Relaxed surfaces of CaNi4B (P6/mmm)

Miller indices refer to the conventional cell with roughly a = 5.0 Å, c = 6.8 Å. A slab's termination, or an adsorbate's site, needn't be the most stable one. Unless it was free, the lattice is the bulk crystal's, which may come from another functional.

A (10-10) slab (6 B, 6 Ca and 24 Ni atoms), relaxed in PBEsol with the first 12 atoms held:
36
Lattice="4.9644 0 0 0 6.768 0 0 0 26.4847" pbc="T T F"
Ca 2.482 0 11.809
Ni 0 1.987 11.809
Ca 2.482 3.384 11.809
Ni 0 4.781 11.809
Ni 0 0 13.242
B 0 3.384 13.242
Ni 1.241 1.987 13.959
Ni 3.723 1.987 13.959
Ni 1.241 4.781 13.959
Ni 3.723 4.781 13.959
Ni 2.482 0 14.675
B 2.482 3.384 14.675
Ca 0 3.384 7.333
Ni 2.482 1.932 7.599
Ni 2.482 4.836 7.599
Ca 0 0 7.651
B 2.482 3.384 8.853
Ni 2.482 0 8.992
Ni 1.219 1.998 9.637
Ni 3.745 1.998 9.637
Ni 1.219 4.77 9.637
Ni 3.745 4.77 9.637
Ni 0 0 10.391
B 0 3.384 10.371
Ca 0 0 16.041
Ni 2.482 1.954 16.112
Ca 0 3.384 16.101
Ni 2.482 4.814 16.112
B 2.482 3.384 17.527
Ni 2.482 0 17.836
Ni 1.244 2.049 18.279
Ni 3.721 2.049 18.279
Ni 1.244 4.719 18.279
Ni 3.721 4.719 18.279
Ni 0 0 18.588
B 0 3.384 18.82

A (0001) slab (4 B, 4 Ca and 16 Ni atoms), relaxed in PBEsol with the first 9 atoms held:
24
Lattice="4.9644 0 0 -2.4822 4.2993 0 0 0 26.5689" pbc="T T F"
Ca 0 0 12.291
Ni 2.482 1.433 12.291
Ni 0 2.866 12.291
Ni 2.482 0 14.278
Ni -1.241 2.15 14.278
Ni 1.241 2.15 14.278
Ca 0 0 15.675
B 2.482 1.433 15.675
B 0 2.866 15.675
Ni 2.482 0 7.546
Ni -1.241 2.15 7.546
Ni 1.241 2.15 7.546
Ca 0 0 8.806
B 2.482 1.433 8.899
B 0 2.866 8.899
Ni 2.482 0 10.33
Ni -1.241 2.15 10.33
Ni 1.241 2.15 10.33
Ni 2.482 0 17.066
Ni -1.241 2.15 17.066
Ni 1.241 2.15 17.066
Ni 2.482 1.433 18.993
Ni 0 2.866 18.993
Ca 0 0 19.188

A (10-11) slab (12 B, 12 Ca and 48 Ni atoms), relaxed in PBEsol:
72
Lattice="8.3935 0 0 -2.9362 9.4847 0 0 0 25.907" pbc="T T F"
Ca 2.574 0.79 7.393
Ni 5.431 4.202 8.337
Ni 3.169 3.467 8.376
Ni 1.612 8.388 8.361
Ni 3.893 9.052 8.384
Ni 0.13 1.328 8.63
B 1.264 2.942 8.648
Ni -0.537 3.736 8.633
Ni -1.275 6.076 8.621
Ni -2.106 8.449 8.609
B -0.257 7.764 8.661
Ca 3.916 6.372 9.047
Ca 5.438 1.686 9.4
B 1.285 0.378 9.91
Ni 1.632 4.41 9.948
Ni 2.407 2.014 10.05
B -0.202 5.131 9.956
Ni 0.896 6.762 9.952
Ni 0.208 9.173 10.065
Ni 6.325 4.556 10.421
Ni 3.958 3.912 10.534
Ni 2.594 8.45 10.468
Ni 4.89 9.305 10.46
Ca -0.184 2.55 11.147
Ca -1.692 7.258 11.115
Ni 2.605 5.992 11.555
Ni 3.924 1.26 11.829
Ni 1.629 0.496 11.869
Ni 0.248 5.277 11.9
Ni 6.271 0.636 12.181
Ni 5.589 3.034 12.206
Ni 4.87 5.401 12.217
Ni 4.119 7.77 12.215
B 6.752 4.684 12.343
B 5.228 9.445 12.406
Ca 1.066 8.063 12.923
Ca 2.508 3.437 12.984
B 6.739 2.055 13.501
B 5.215 6.816 13.564
Ni 0.239 1.379 13.726
Ni -0.545 3.73 13.692
Ni -1.296 6.099 13.69
Ni -2.015 8.466 13.701
Ni 4.881 1.519 14.038
Ni 3.326 6.223 14.007
Ni 2.587 0.755 14.078
Ni 0.969 5.509 14.352
Ca 5.267 4.242 14.792
Ca 3.758 8.951 14.76
Ni 7.077 2.195 15.447
Ni 0.98 3.051 15.439
Ni -0.384 7.588 15.373
Ni 5.642 6.944 15.486
Ni 3.367 2.327 15.842
Ni 4.103 0.001 15.857
B 5.225 1.638 15.997
Ni 2.678 4.738 15.955
B 3.776 6.369 15.951
Ni 1.943 7.091 15.959
Ca 1.072 0.33 16.507
Ca -0.342 5.128 16.86
B 3.831 3.736 17.246
Ni 6.38 0.688 17.277
Ni 5.681 3.051 17.298
Ni 4.849 5.424 17.286
Ni 4.111 7.764 17.274
B 2.31 8.558 17.259
Ni -0.319 2.448 17.523
Ni 1.962 3.112 17.546
Ni 0.405 8.033 17.531
Ni -1.857 7.298 17.57
Ca 3.936 1.226 18.514

A (11-22) slab (12 B, 12 Ca and 48 Ni atoms), relaxed in PBEsol:
72
Lattice="8.3935 0 0 0 8.5986 0 0 0 26.6798" pbc="T T F"
Ni 0.283 0 7.643
Ca 1.197 4.299 8.046
Ca 5.498 0 8.076
Ni 3.128 2.137 8.272
Ni 3.128 6.462 8.272
B 1.25 1.498 8.365
B 1.25 7.1 8.365
Ni 7.758 2.126 8.518
Ni 7.758 6.473 8.518
Ni 5.326 2.995 8.59
Ni 5.326 5.603 8.59
Ni 2.419 0 9.055
Ni 7.147 4.299 9.506
Ni 4.169 1.338 10.159
Ni 1.744 2.17 10.196
Ni 1.744 6.428 10.196
Ni 4.169 7.261 10.159
Ca 8.203 0 10.315
B 8.266 2.84 10.273
B 8.266 5.758 10.273
Ca 3.869 4.299 10.474
Ni 6.39 2.16 10.555
Ni 6.39 6.439 10.555
Ni 0.928 4.299 11.111
Ni 5.633 0 11.544
Ni 0.157 2.152 12.127
Ni 0.157 6.446 12.127
Ca 2.599 0 12.21
Ca 6.723 4.299 12.338
B 6.682 1.475 12.404
B 6.682 7.124 12.404
Ni 4.775 2.142 12.459
Ni 2.404 2.937 12.507
Ni 2.404 5.662 12.507
Ni 4.775 6.456 12.459
Ni 7.819 0 13.144
Ni 4.148 4.299 13.535
Ni 1.17 1.363 14.173
Ni 7.192 2.157 14.221
Ni 7.192 6.442 14.221
Ni 1.17 7.236 14.173
Ca 5.245 0 14.341
B 5.285 2.825 14.276
B 5.285 5.774 14.276
Ca 0.976 4.299 14.47
Ni 3.418 2.147 14.553
Ni 3.418 6.452 14.553
Ni 6.335 4.299 15.136
Ni 2.646 0 15.568
Ni 5.577 2.14 16.125
Ni 5.577 6.459 16.125
Ca 8.099 0 16.206
B 3.702 1.459 16.407
Ca 3.765 4.299 16.364
B 3.702 7.14 16.407
Ni 1.83 2.129 16.484
Ni 7.799 2.961 16.521
Ni 7.799 5.637 16.521
Ni 1.83 6.47 16.484
Ni 4.821 0 17.174
Ni 1.156 4.299 17.625
Ni 6.642 1.304 18.09
Ni 6.642 7.295 18.09
Ni 4.21 2.174 18.162
Ni 4.21 6.425 18.162
B 2.325 2.801 18.315
B 2.325 5.797 18.315
Ni 0.446 2.163 18.408
Ni 0.446 6.436 18.408
Ca 2.377 0 18.633
Ca 6.469 4.299 18.603
Ni 3.291 4.299 19.037

A (20-21) slab (10 B, 10 Ca and 40 Ni atoms), relaxed in PBEsol with the first 24 atoms held:
60
Lattice="4.9644 0 0 2.4822 14.2024 0 0 0 24.9224" pbc="T T F"
Ca 4.964 9.676 10.583
Ni 2.482 6.017 10.925
Ni 1.241 3.906 11.006
Ni 3.723 3.906 11.006
Ni 2.482 11.007 11.006
B 4.964 2.358 11.266
Ca 4.964 12.901 11.608
B 2.482 9.242 11.949
Ni 4.964 0.592 12.209
Ni 3.723 7.694 12.209
Ni 6.205 7.694 12.209
Ni 4.964 5.583 12.29
Ca 2.482 1.924 12.632
Ni 2.482 12.467 12.973
Ni 4.964 3.255 13.055
Ni 3.723 10.356 13.055
Ni 6.205 10.356 13.055
B 4.964 8.808 13.315
Ca 2.482 5.149 13.656
B 4.964 1.49 13.998
Ni 4.964 7.043 14.258
Ni 4.964 12.033 14.339
Ni 3.723 14.144 14.258
Ni 6.205 14.144 14.258
Ca 2.482 13.942 7.608
B 4.964 10.443 7.997
Ni 2.482 1.745 8.198
Ni 3.691 9.023 8.155
Ni 6.238 9.022 8.155
Ca 4.964 3.28 8.377
Ni 2.482 6.87 8.442
Ni 3.737 11.626 8.889
Ni 6.192 11.626 8.889
Ni 2.482 4.608 9.044
Ni 4.965 13.703 9.014
B 2.482 10.126 9.202
Ca 4.965 6.517 9.596
B 2.482 2.806 9.806
Ni 1.218 1.25 10.147
Ni 3.745 1.25 10.147
Ni 2.482 8.371 10.195
Ni 2.482 13.32 10.211
Ca 2.482 8.357 14.663
Ni 1.235 2.607 15.063
Ni 3.73 2.608 15.063
Ni 4.964 9.695 15.065
Ni 4.964 4.667 15.33
B 2.482 1.044 15.442
Ca 2.482 11.569 15.684
B 4.965 7.943 16.058
Ni 2.482 4.374 16.171
Ni 4.964 13.462 16.228
Ni 1.25 6.459 16.391
Ni 3.714 6.459 16.391
Ni 4.964 11.199 16.818
Ca 4.965 0.738 16.881
Ni 2.483 2.116 17.004
Ni 3.757 9.062 17.101
Ni 6.172 9.062 17.102
B 2.482 7.649 17.253

A (11-20) slab (10 B, 10 Ca and 40 Ni atoms), relaxed in PBEsol:
60
Lattice="6.768 0 0 0 8.5986 0 0 0 27.4309" pbc="T T F"
Ni 1.955 6.348 7.635
Ni 4.813 6.348 7.635
Ca 3.384 0.027 8.59
Ni 0 5.468 8.689
Ni 2.068 4.261 8.779
Ni 4.7 4.261 8.779
B 3.384 5.787 8.767
Ca 0 8.5 8.829
B 3.384 2.898 8.87
Ni 0 3.045 9.124
Ni 2.023 2.119 9.96
Ni 4.745 2.119 9.96
Ni 1.901 6.475 9.984
Ni 4.867 6.475 9.984
Ni 0 1.454 11.124
Ni 2.007 0.003 11.185
Ni 4.761 0.003 11.185
B 3.384 1.424 11.246
Ca 3.384 4.317 11.242
B 3.384 7.147 11.15
Ni 0 7.249 11.344
Ca 0 4.38 11.353
Ni 1.984 2.148 12.475
Ni 4.784 2.148 12.475
Ni 2.014 6.474 12.465
Ni 4.754 6.474 12.465
Ca 3.384 0.01 13.715
Ca 0 0.08 13.715
Ni 0 2.859 13.715
B 3.384 2.879 13.715
Ni 1.976 4.311 13.715
Ni 4.792 4.311 13.715
B 3.384 5.736 13.715
Ni 0 5.855 13.715
Ni 1.984 2.148 14.956
Ni 4.784 2.148 14.956
Ni 2.014 6.474 14.966
Ni 4.754 6.474 14.966
Ca 0 4.38 16.078
Ni 0 7.249 16.087
Ni 2.007 0.003 16.246
Ni 4.761 0.003 16.246
B 3.384 1.424 16.185
Ca 3.384 4.317 16.189
Ni 0 1.454 16.307
B 3.384 7.147 16.281
Ni 1.901 6.475 17.447
Ni 4.867 6.475 17.447
Ni 2.023 2.119 17.471
Ni 4.745 2.119 17.471
Ni 0 3.045 18.307
B 3.384 2.898 18.561
Ca 0 8.5 18.602
Ni 2.068 4.261 18.652
Ni 4.7 4.261 18.652
Ni 0 5.468 18.742
B 3.384 5.787 18.664
Ca 3.384 0.027 18.841
Ni 1.955 6.348 19.796
Ni 4.813 6.348 19.796

A (21-30) slab (14 B, 14 Ca and 56 Ni atoms), relaxed in PBEsol with the first 32 atoms held:
84
Lattice="6.768 0 0 0 13.1345 0 0 0 26.3948" pbc="T T F"
Ni 0 11.258 11.302
B 3.384 11.258 11.302
Ni 1.987 3.284 11.572
Ni 4.781 3.284 11.572
Ni 1.987 9.851 11.572
Ni 4.781 9.851 11.572
Ni 0 8.444 11.843
B 3.384 8.444 11.843
Ca 0 5.629 12.385
Ca 3.384 5.629 12.385
Ni 1.987 12.196 12.385
Ni 4.781 12.196 12.385
Ni 0 2.815 12.927
B 3.384 2.815 12.927
Ni 1.987 1.407 13.197
Ni 4.781 1.407 13.197
Ni 1.987 7.975 13.197
Ni 4.781 7.975 13.197
Ni 0 0 13.468
B 3.384 0 13.468
Ni 1.987 3.753 14.01
Ni 4.781 3.753 14.01
Ca 0 10.32 14.01
Ca 3.384 10.32 14.01
Ni 0 7.505 14.552
B 3.384 7.505 14.552
Ni 1.987 6.098 14.822
Ni 4.781 6.098 14.822
Ni 1.987 12.665 14.822
Ni 4.781 12.665 14.822
Ni 0 4.691 15.093
B 3.384 4.691 15.093
Ca 3.39 4.656 7.51
Ni 4.941 11.428 7.677
B 3.366 1.855 8.17
Ni 4.704 0.531 8.347
Ni 2.079 0.45 8.385
Ni 0.014 1.772 8.421
Ni 1.945 6.99 8.424
Ni 4.808 7.016 8.422
B 3.407 12.17 8.578
Ni 0.003 12.45 8.773
Ca 3.36 9.392 8.97
Ni 2.032 2.82 9.128
Ni 4.728 2.819 9.131
Ca 6.731 9.388 9.211
B 3.38 6.621 9.622
Ni 6.764 6.441 9.663
Ni 6.764 3.823 9.923
Ni 2.011 5.153 9.94
Ni 4.751 5.16 9.933
Ni 2.016 11.713 9.911
Ni 4.779 11.696 9.975
B 3.384 3.77 10.238
Ca 3.38 0.929 10.784
Ni 1.962 7.527 10.764
Ni 4.8 7.527 10.765
Ca 6.764 0.986 10.894
Ca 0.005 1.879 15.475
Ca 3.388 1.874 15.622
Ni 1.983 8.413 15.638
Ni 4.791 8.413 15.64
Ni 0.003 12.246 16.248
B 3.384 12.171 16.169
Ni 1.991 4.25 16.423
Ni 4.75 4.231 16.486
Ni 2.006 10.803 16.491
Ni 4.768 10.809 16.482
Ni 0.003 9.415 16.715
B 3.386 9.368 16.744
Ca 0.04 6.562 17.204
Ni 2.053 13.111 17.291
Ni 4.722 13.112 17.293
Ca 3.411 6.542 17.415
Ni 6.764 3.518 17.628
B 3.362 3.769 17.82
Ni 6.755 1.058 17.917
Ni 4.692 2.357 18.017
Ni 1.986 8.928 17.968
Ni 4.792 8.956 17.968
Ni 2.059 2.278 18.055
B 3.399 0.956 18.229
Ni 1.838 4.518 18.725
Ca 0.009 11.356 18.724

A (11-23) slab (14 B, 14 Ca and 56 Ni atoms), relaxed in PBEsol with the first 31 atoms held:
84
Lattice="8.5986 0 0 4.2993 10.0627 0 0 0 27.1043" pbc="T T F"
Ni 2.15 4.97 11.684
Ni 6.449 4.97 11.684
B 5.732 6.828 11.883
Ca 8.599 6.828 11.883
B 11.465 6.828 11.883
Ni 6.449 8.686 12.082
Ni 10.748 8.686 12.082
Ni 8.599 4.052 12.518
Ni 2.866 0.878 12.717
Ni 5.732 0.878 12.717
Ca 8.599 0.878 12.717
Ni 4.299 7.768 12.916
Ni 2.15 3.133 13.353
Ni 6.449 3.133 13.353
Ca 4.299 4.991 13.552
B 7.165 4.991 13.552
B 10.032 4.991 13.552
Ni 6.449 6.849 13.751
Ni 10.748 6.849 13.751
Ni 4.299 2.215 14.188
Ni 5.732 9.104 14.387
Ca 8.599 9.104 14.387
Ni 11.465 9.104 14.387
Ni 8.599 5.931 14.586
Ni 2.15 1.296 15.023
Ni 6.449 1.296 15.023
B 2.866 3.154 15.222
B 5.732 3.154 15.222
Ca 8.599 3.154 15.222
Ni 2.15 5.012 15.421
Ni 6.449 5.012 15.421
Ni 4.299 9.818 7.626
Ca 4.299 0.527 8.259
Ni 6.446 8.763 8.419
Ni 10.751 8.763 8.419
B 1.49 0.533 8.544
B 7.109 0.533 8.544
Ni 2.143 2.345 8.961
Ni 6.456 2.345 8.961
Ca 8.599 4.563 9.25
Ni 8.599 7.792 9.186
Ni 8.599 1.439 9.526
Ni 3.058 4.447 9.475
Ni 5.541 4.447 9.475
Ni 6.467 6.753 10.014
Ni 10.73 6.753 10.014
Ca 4.299 8.593 10.104
B 7.165 8.643 10.208
B 10.032 8.643 10.208
Ni 2.182 0.47 10.424
Ni 6.416 0.47 10.424
Ni 4.299 5.894 10.909
Ca 4.299 2.647 11.121
Ni 1.369 2.724 11.092
Ni 7.229 2.724 11.092
Ni 8.599 9.63 11.23
Ni 8.599 0.344 15.908
Ni 7.193 7.315 15.969
Ni 10.004 7.315 15.969
Ca 4.299 7.246 16.079
Ni 4.299 4.091 16.271
Ni 6.398 9.473 16.717
Ni 10.799 9.473 16.717
B 1.454 1.274 16.886
Ca 4.299 1.256 16.879
B 7.145 1.274 16.886
Ni 2.151 3.148 17.064
Ni 6.448 3.148 17.064
Ni 8.599 8.535 17.601
Ca 8.599 5.572 17.702
Ni 8.599 2.156 17.898
Ni 2.939 5.322 17.895
Ni 5.659 5.322 17.895
Ni 6.459 7.591 18.176
Ni 10.738 7.591 18.176
B 7.103 9.458 18.574
B 10.094 9.458 18.574
Ni 2.161 1.284 18.711
Ni 6.437 1.284 18.711
Ca 4.299 9.479 18.889
Ni 7.273 3.669 19.153
Ni 9.924 3.669 19.153
Ni 4.299 0.247 19.432
Ca 4.299 3.399 19.471
